Relaxed structures from a DFT study of an O vacancy in amorphous Ga-Zn oxide (Ga:Zn = 1:5)

They can include metastable forms and reference structures, such as a clean host or a free molecule. Learned potentials proposed many of the starting structures, and made any amorphous part.

A periodic cell (Ga12O77Zn60), relaxed in r2SCAN:
149
Lattice="12.3414 0 0 0 12.3414 0 0 0 12.3414" pbc="T T T"
Zn 3.494 7.526 0.01
Ga 0.329 11.704 0.182
Zn 3.213 10.186 0.269
Zn 2.18 2.383 0.441
Zn 6.426 2.54 0.377
O 0.723 3.836 0.52
Zn 6.397 10.895 0.609
O 4.511 11.553 0.723
O 5.226 3.909 0.793
Zn 11.918 8.329 0.79
O 8.197 2.084 0.938
O 0.565 0.981 0.979
Ga 1.529 5.435 1.006
Zn 8.676 8.264 1.02
Zn 9.16 3.79 1.295
O 6.854 9.063 1.337
O 9.872 12.116 1.265
O 0.153 6.602 1.381
O 0.124 10.248 1.372
Ga 6.247 7.301 1.535
O 2.858 8.702 1.454
O 7.899 6.511 1.684
Zn 12.275 2.633 1.962
O 10.276 8.73 1.978
Ga 8.443 0.637 2.108
Zn 4.507 4.915 2.225
O 7.094 11.783 2.177
O 2.376 2.439 2.32
Zn 10.709 10.646 2.281
O 10.804 3.776 2.451
O 2.6 5.327 2.495
Zn 1.598 9.835 2.575
Zn 11.482 5.616 2.698
Zn 4.387 11.805 2.7
Zn 1.594 0.749 2.76
O 5.006 6.888 2.809
Zn 3.87 8.463 3.193
Zn 6.958 10.067 3.166
O 8.13 3.785 3.28
O 2.406 11.505 3.263
Zn 8.185 5.742 3.428
O 4.995 10.058 3.488
O 4.789 1.085 3.607
Zn 11.024 0.212 3.739
O 0.008 1.547 3.702
Zn 3.681 2.638 3.706
O 9.174 1.043 3.813
Ga 9.957 8.174 3.779
O 4.953 4.126 3.935
O 10.053 6.315 3.897
Zn 9.748 2.993 3.98
O 8.339 8.982 4.035
O 2.208 8.997 4.247
Ga 2.184 5.228 4.314
Zn 6.626 3.316 4.372
O 0.41 5.854 4.4
Zn 5.173 6.03 4.704
Zn 0.73 7.808 4.829
O 11.364 8.735 4.803
O 7.04 5.975 4.961
O 2.279 3.499 5.053
Zn 0.433 2.715 5.17
Zn 11.211 10.625 5.205
Zn 2.337 10.939 5.161
Zn 5.476 0.521 5.265
O 3.371 6.251 5.266
O 6.875 11.293 5.273
Zn 8.553 12.291 5.376
O 10.875 3.324 5.501
Zn 11.012 5.372 5.506
Zn 5.107 10.258 5.453
Zn 7.913 9.666 5.79
O 6.277 2.196 5.897
O 5.159 8.518 6.133
O 0.637 11.062 6.223
O 3.942 11.701 6.178
Zn 3.351 7.88 6.378
O 9.595 10.724 6.404
Ga 7.686 6.465 6.575
O 1.427 7.915 6.667
O 9.334 5.698 6.768
O 8.719 1.081 6.94
O 0.904 2.228 7.025
Zn 10.302 2.211 7.01
Zn 2.73 3.17 6.979
O 8 8.242 7.089
Zn 0.521 0.31 7.337
O 11.979 5.317 7.337
Ga 7.087 1.795 7.484
Zn 0.604 9.497 7.452
Zn 1.318 6.264 7.6
O 6.282 5.991 7.735
Zn 9.662 9.05 7.706
Zn 5.799 8.06 7.891
Zn 4.31 0.167 7.971
O 11.086 0.68 8.073
O 2.535 4.807 8.106
Zn 0.071 3.543 8.197
Ga 10.315 5.279 8.214
O 6.21 0.401 8.291
O 3.646 2.049 8.322
Zn 4.306 5.607 8.306
O 3.867 7.472 8.323
Zn 9.413 11.989 8.28
O 11.408 8.714 8.412
O 10.38 3.476 8.558
O 7.527 2.976 8.818
O 1.623 9.843 9.039
Zn 6.827 4.691 9.096
O 1.204 0.414 9.252
O 9.324 10.258 9.254
Zn 2.628 8.274 9.535
Zn 2.078 2.115 9.617
O 1.177 6.845 9.591
O 6.336 8.64 9.624
Zn 9.182 2.471 9.784
O 10.463 6.264 9.757
Ga 11.844 7.536 9.785
O 3.988 11.626 9.778
Zn 11.711 0.925 9.912
Zn 4.768 2.588 9.887
O 4.913 4.526 9.855
Ga 2.148 11.308 9.915
O 0.752 3.578 10.016
Zn 6.909 0.262 10.122
O 8.808 0.562 10.089
Zn 1.944 5.105 10.145
Zn 7.954 9.545 10.345
Zn 5.083 10.013 10.272
Zn 10.94 10.064 10.281
O 7.604 5.548 10.592
Zn 6.636 7.195 10.845
O 10.708 2.126 11.085
O 3.625 8.986 11.066
O 6.707 10.881 11.074
O 5.837 1.549 11.159
O 3.145 2.024 11.23
Ga 9.223 6.123 11.195
O 11.426 11.694 11.157
O 11.613 8.563 11.267
Zn 11.614 3.76 11.526
O 8.598 7.911 11.455
Zn 4.22 0.428 11.589
Zn 4.732 5.007 11.694
O 1.95 11.367 11.74
Zn 9.776 0.493 11.812
O 2.717 5.738 11.896
O 10.021 4.828 12.201
O 5.365 6.845 12.28

A periodic cell (Ga12O77Zn60), relaxed in HSE06:
149
Lattice="12.3414 0 0 0 12.3414 0 0 0 12.3414" pbc="T T T"
Zn 3.499 7.533 0.017
Ga 0.329 11.697 0.182
Zn 3.211 10.186 0.255
Zn 2.158 2.373 0.43
Zn 6.419 2.542 0.374
O 0.722 3.839 0.518
Zn 6.388 10.885 0.613
O 4.507 11.549 0.721
O 5.232 3.922 0.788
Zn 11.914 8.32 0.782
O 0.558 0.972 0.976
O 8.187 2.099 0.957
Ga 1.531 5.433 1.007
Zn 8.665 8.247 1.026
Zn 9.167 3.796 1.293
O 6.85 9.058 1.343
O 9.875 12.127 1.267
O 0.161 6.597 1.383
O 0.125 10.244 1.368
Ga 6.243 7.302 1.541
O 2.859 8.715 1.454
O 7.886 6.51 1.699
Zn 12.293 2.642 1.971
O 10.274 8.72 1.966
Ga 8.446 0.643 2.104
Zn 4.503 4.914 2.224
O 7.11 11.783 2.163
O 2.378 2.425 2.308
Zn 10.702 10.634 2.259
O 10.808 3.778 2.445
O 2.593 5.311 2.497
Zn 1.599 9.839 2.58
Zn 11.487 5.62 2.706
Zn 4.38 11.802 2.701
Zn 1.579 0.747 2.755
O 4.996 6.891 2.801
Zn 3.871 8.478 3.189
Zn 6.961 10.08 3.166
O 8.132 3.792 3.305
O 2.4 11.51 3.264
Zn 8.187 5.744 3.446
O 4.999 10.063 3.494
O 4.789 1.083 3.603
Zn 11.019 0.228 3.72
O 0.011 1.557 3.703
Zn 3.679 2.634 3.695
O 9.17 1.044 3.81
Ga 9.967 8.177 3.769
O 4.952 4.124 3.929
O 10.057 6.324 3.898
Zn 9.754 2.993 3.972
O 8.359 8.996 4.021
Ga 2.188 5.221 4.314
O 2.21 9.002 4.251
Zn 6.618 3.307 4.373
O 0.418 5.848 4.403
Zn 5.172 6.025 4.689
Zn 0.74 7.806 4.836
O 11.375 8.735 4.782
O 7.037 6.009 4.966
O 2.28 3.497 5.051
Zn 0.431 2.72 5.176
Zn 11.219 10.617 5.209
Zn 2.334 10.946 5.161
Zn 5.475 0.52 5.259
O 3.37 6.242 5.264
O 6.88 11.286 5.27
Zn 8.551 12.289 5.378
O 10.872 3.325 5.502
Zn 11.008 5.371 5.51
Zn 5.116 10.26 5.459
Zn 7.932 9.658 5.779
O 6.281 2.186 5.899
O 5.151 8.533 6.154
O 0.64 11.066 6.232
O 3.948 11.705 6.176
Zn 3.358 7.861 6.385
O 9.598 10.723 6.403
Ga 7.687 6.469 6.58
O 1.431 7.912 6.673
O 9.327 5.693 6.775
O 8.716 1.081 6.937
O 0.898 2.234 7.03
Zn 10.291 2.218 7.014
Zn 2.724 3.169 6.981
O 8.011 8.24 7.085
Zn 0.514 0.316 7.346
O 11.974 5.323 7.34
Ga 7.088 1.79 7.483
Zn 0.614 9.492 7.457
Zn 1.317 6.262 7.607
O 6.286 5.987 7.734
Zn 9.661 9.067 7.713
Zn 5.795 8.043 7.898
Zn 4.317 0.168 7.972
O 11.081 0.685 8.076
O 2.534 4.804 8.107
Zn 0.072 3.554 8.201
Ga 10.315 5.278 8.21
O 6.216 0.402 8.292
O 3.646 2.046 8.321
Zn 4.306 5.6 8.315
O 3.862 7.458 8.332
Zn 9.411 11.994 8.283
O 11.409 8.721 8.419
O 10.383 3.482 8.558
O 7.53 2.978 8.803
O 1.629 9.845 9.041
Zn 6.825 4.688 9.1
O 1.202 0.409 9.255
O 9.326 10.262 9.264
Zn 2.623 8.274 9.534
Zn 2.082 2.105 9.614
O 1.168 6.844 9.593
O 6.337 8.638 9.625
O 10.459 6.266 9.746
Zn 9.182 2.467 9.778
Ga 11.838 7.534 9.779
O 3.983 11.62 9.774
Zn 11.706 0.915 9.913
Zn 4.756 2.587 9.895
O 4.915 4.521 9.862
Ga 2.148 11.308 9.915
O 0.759 3.574 10.015
Zn 6.909 0.263 10.126
O 8.807 0.566 10.093
Zn 1.933 5.109 10.149
Zn 7.947 9.548 10.34
Zn 5.084 10.009 10.271
Zn 10.947 10.058 10.28
O 7.609 5.554 10.582
Zn 6.648 7.2 10.856
O 10.71 2.126 11.08
O 3.626 8.981 11.064
O 6.702 10.88 11.076
O 5.834 1.548 11.162
O 3.142 2.012 11.23
Ga 9.223 6.124 11.183
O 11.428 11.688 11.16
O 11.608 8.551 11.261
Zn 11.611 3.759 11.524
O 8.601 7.906 11.458
Zn 4.226 0.42 11.581
Zn 4.735 5.022 11.696
O 1.942 11.361 11.734
Zn 9.79 0.497 11.81
O 2.713 5.747 11.902
O 10.017 4.835 12.19
O 5.369 6.853 12.284

A periodic cell (Ga12O77Zn60), relaxed in r2SCAN:
149
Lattice="12.3414 0 0 0 12.3414 0 0 0 12.3414" pbc="T T T"
Zn 3.51 7.552 0.004
Ga 0.288 11.666 0.219
Zn 3.184 10.217 0.288
Zn 6.331 2.53 0.406
Zn 2.79 2.782 0.535
O 0.86 3.802 0.49
Zn 6.411 10.911 0.593
O 4.858 3.739 0.749
O 4.517 11.559 0.701
Zn 11.887 8.294 0.76
O 8.108 2.117 0.968
Ga 1.514 5.465 0.992
Zn 8.668 8.25 0.997
O 9.615 11.907 1.105
Zn 9.224 3.727 1.287
O 6.852 9.068 1.319
O 0.119 10.146 1.337
O 0.103 0.696 1.383
O 0.125 6.582 1.377
Ga 6.246 7.317 1.542
O 2.874 8.706 1.453
O 7.88 6.5 1.685
Zn 0.142 2.64 1.967
O 10.256 8.698 1.96
Ga 8.394 0.605 2.055
Zn 4.49 4.956 2.223
Zn 10.665 10.631 2.195
O 6.977 11.822 2.208
O 2.367 2.373 2.297
O 10.895 3.723 2.416
O 2.571 5.303 2.495
Zn 1.573 9.807 2.576
Zn 11.481 5.583 2.707
Zn 4.434 11.803 2.687
Zn 1.586 0.682 2.769
O 4.992 6.88 2.794
Zn 3.865 8.473 3.2
Zn 6.964 10.072 3.152
O 2.45 11.459 3.239
O 8.193 3.775 3.304
Zn 8.206 5.727 3.424
Zn 11.197 0.225 3.514
O 5.01 10.043 3.497
O 4.752 1.094 3.615
O 9.259 0.996 3.699
O 0.119 1.587 3.816
Zn 3.655 2.643 3.75
Ga 9.961 8.182 3.767
Zn 9.83 2.934 3.935
O 4.987 4.118 3.883
O 10.061 6.32 3.892
O 8.342 8.995 4.021
O 2.203 8.985 4.248
Ga 2.181 5.256 4.325
Zn 6.665 3.323 4.366
O 0.41 5.867 4.413
Zn 5.184 6.013 4.699
Zn 0.715 7.825 4.847
O 11.358 8.757 4.796
O 7.046 5.978 4.953
O 2.318 3.533 5.069
Zn 11.241 10.675 5.127
Zn 2.36 10.94 5.147
Zn 0.45 2.77 5.237
Zn 5.494 0.533 5.251
O 3.389 6.272 5.253
O 6.901 11.331 5.262
Zn 8.615 12.311 5.292
O 10.874 3.35 5.504
Zn 10.996 5.383 5.505
Zn 5.137 10.272 5.455
Zn 7.935 9.706 5.772
O 6.27 2.219 5.889
O 5.165 8.537 6.149
O 0.658 11.078 6.21
O 3.956 11.703 6.175
Zn 3.361 7.895 6.381
O 9.63 10.753 6.356
Ga 7.685 6.493 6.564
O 1.44 7.936 6.679
O 9.33 5.722 6.764
O 8.724 1.087 6.88
Zn 10.3 2.219 6.993
Zn 2.757 3.193 7.004
O 0.937 2.26 7.066
O 8.004 8.272 7.067
Zn 0.543 0.333 7.32
O 11.978 5.328 7.34
Ga 7.1 1.792 7.46
Zn 0.613 9.527 7.453
Zn 1.316 6.278 7.601
O 6.299 6.016 7.748
Zn 9.682 9.059 7.661
Zn 5.805 8.085 7.902
Zn 4.306 0.171 7.967
O 11.1 0.689 8.045
O 2.553 4.837 8.115
Zn 0.062 3.557 8.212
Ga 10.307 5.278 8.204
Zn 9.428 11.984 8.217
O 6.209 0.413 8.281
O 3.655 2.052 8.326
Zn 4.321 5.639 8.327
O 3.866 7.501 8.34
O 11.414 8.708 8.384
O 10.378 3.477 8.552
O 7.538 2.975 8.797
Zn 6.854 4.696 9.087
O 1.561 9.864 9.098
O 9.33 10.255 9.218
O 1.214 0.438 9.25
Zn 2.608 8.301 9.535
Zn 2.082 2.135 9.642
O 1.17 6.859 9.588
O 6.337 8.624 9.648
O 10.445 6.258 9.745
Zn 9.192 2.47 9.781
Ga 11.826 7.526 9.763
O 3.972 11.624 9.781
Zn 11.714 0.921 9.89
Zn 4.803 2.582 9.86
O 4.943 4.529 9.85
O 8.824 0.557 10.019
O 0.755 3.593 10.019
Ga 2.126 11.332 9.951
Zn 6.927 0.261 10.104
Zn 1.933 5.126 10.139
Zn 10.961 10.057 10.231
Zn 7.97 9.539 10.322
Zn 5.087 10.014 10.289
O 7.606 5.492 10.638
Zn 6.668 7.17 10.852
O 10.713 2.096 11.095
O 3.604 9.02 11.074
O 6.724 10.881 11.059
O 11.457 11.674 11.126
O 5.859 1.543 11.153
O 3.201 2.064 11.208
Ga 9.239 6.083 11.205
O 11.573 8.544 11.243
O 8.593 7.877 11.44
Zn 4.221 0.423 11.559
Zn 11.677 3.702 11.562
Zn 9.775 0.413 11.741
Zn 4.715 5.029 11.669
O 1.945 11.473 11.79
O 2.716 5.771 11.889
O 10.066 4.797 12.203
O 5.372 6.811 12.287

A periodic cell (Ga12O77Zn60), relaxed in HSE06:
149
Lattice="12.3414 0 0 0 12.3414 0 0 0 12.3414" pbc="T T T"
Zn 3.515 7.557 0.012
Ga 0.288 11.659 0.216
Zn 3.183 10.217 0.273
Zn 6.326 2.528 0.405
Zn 2.783 2.796 0.527
O 0.861 3.811 0.488
Zn 6.4 10.902 0.598
O 4.859 3.749 0.744
O 4.512 11.556 0.701
Zn 11.884 8.291 0.755
O 8.101 2.131 0.986
Ga 1.514 5.467 0.995
Zn 8.658 8.234 1.007
O 9.633 11.932 1.115
Zn 9.232 3.732 1.275
O 6.848 9.063 1.325
O 0.119 10.144 1.333
O 0.117 0.699 1.36
O 0.131 6.582 1.379
Ga 6.242 7.319 1.55
O 2.875 8.717 1.452
O 7.866 6.499 1.7
Zn 0.141 2.638 1.957
O 10.254 8.691 1.953
Ga 8.4 0.613 2.057
Zn 4.484 4.955 2.224
Zn 10.662 10.622 2.187
O 6.997 11.823 2.195
O 2.376 2.365 2.287
O 10.894 3.727 2.406
O 2.565 5.293 2.496
Zn 1.573 9.813 2.58
Zn 11.486 5.586 2.713
Zn 4.421 11.8 2.689
Zn 1.576 0.684 2.754
O 4.982 6.884 2.788
Zn 3.864 8.488 3.197
Zn 6.964 10.085 3.154
O 2.439 11.465 3.241
O 8.191 3.781 3.325
Zn 8.207 5.728 3.439
Zn 11.182 0.245 3.512
O 5.012 10.049 3.503
O 4.755 1.09 3.613
O 9.251 1.002 3.704
Zn 3.657 2.639 3.738
O 0.117 1.597 3.802
Ga 9.969 8.182 3.76
Zn 9.831 2.941 3.929
O 4.987 4.118 3.878
O 10.065 6.325 3.891
O 8.358 9.004 4.008
O 2.203 8.989 4.25
Ga 2.184 5.247 4.325
Zn 6.659 3.322 4.373
O 0.418 5.86 4.415
Zn 5.183 6.011 4.685
O 11.366 8.749 4.783
Zn 0.724 7.82 4.852
O 7.043 6 4.96
O 2.32 3.529 5.066
Zn 11.245 10.66 5.135
Zn 2.354 10.949 5.147
Zn 5.494 0.532 5.247
Zn 0.45 2.767 5.232
O 3.388 6.262 5.252
O 6.905 11.32 5.258
Zn 8.61 12.307 5.298
O 10.873 3.348 5.502
Zn 10.993 5.379 5.508
Zn 5.143 10.274 5.462
Zn 7.951 9.694 5.762
O 6.277 2.209 5.892
O 5.159 8.55 6.167
O 0.659 11.08 6.219
O 3.96 11.706 6.174
Zn 3.368 7.876 6.386
O 9.63 10.749 6.357
Ga 7.687 6.493 6.569
O 1.444 7.931 6.682
O 9.325 5.714 6.771
O 8.722 1.087 6.882
Zn 10.291 2.224 6.995
Zn 2.748 3.19 7.005
O 0.929 2.262 7.064
O 8.015 8.266 7.062
Zn 0.536 0.336 7.329
O 11.975 5.333 7.341
Ga 7.102 1.788 7.462
Zn 0.623 9.52 7.457
Zn 1.316 6.276 7.606
O 6.304 6.009 7.746
Zn 9.68 9.074 7.67
Zn 5.803 8.066 7.908
Zn 4.312 0.172 7.97
O 11.095 0.692 8.049
O 2.552 4.833 8.115
Zn 0.064 3.565 8.211
Ga 10.309 5.275 8.199
Zn 9.426 11.989 8.223
O 6.213 0.414 8.284
O 3.653 2.05 8.326
Zn 4.322 5.63 8.332
O 3.863 7.487 8.346
O 11.414 8.716 8.393
O 10.383 3.48 8.55
O 7.544 2.978 8.784
Zn 6.851 4.692 9.093
O 1.571 9.865 9.095
O 9.33 10.259 9.229
O 1.212 0.432 9.254
Zn 2.607 8.3 9.534
Zn 2.084 2.124 9.643
O 1.162 6.858 9.589
O 6.338 8.623 9.649
O 10.442 6.261 9.732
Zn 9.195 2.467 9.774
Ga 11.822 7.525 9.757
O 3.967 11.619 9.778
Zn 11.71 0.909 9.891
Zn 4.787 2.583 9.87
O 4.944 4.526 9.857
Ga 2.126 11.33 9.949
O 8.822 0.561 10.028
O 0.763 3.59 10.014
Zn 6.926 0.264 10.109
Zn 1.924 5.13 10.139
Zn 10.966 10.049 10.232
Zn 7.961 9.544 10.319
Zn 5.088 10.01 10.287
O 7.612 5.502 10.627
Zn 6.678 7.178 10.864
O 10.719 2.097 11.09
O 3.607 9.013 11.072
O 6.717 10.881 11.062
O 11.458 11.667 11.127
O 5.854 1.542 11.156
O 3.199 2.054 11.211
Ga 9.24 6.087 11.19
O 11.571 8.531 11.238
O 8.598 7.874 11.446
Zn 4.223 0.415 11.552
Zn 11.679 3.703 11.553
Zn 9.79 0.42 11.743
Zn 4.717 5.043 11.671
O 1.936 11.461 11.781
O 2.712 5.778 11.894
O 10.063 4.804 12.186
O 5.376 6.817 12.293
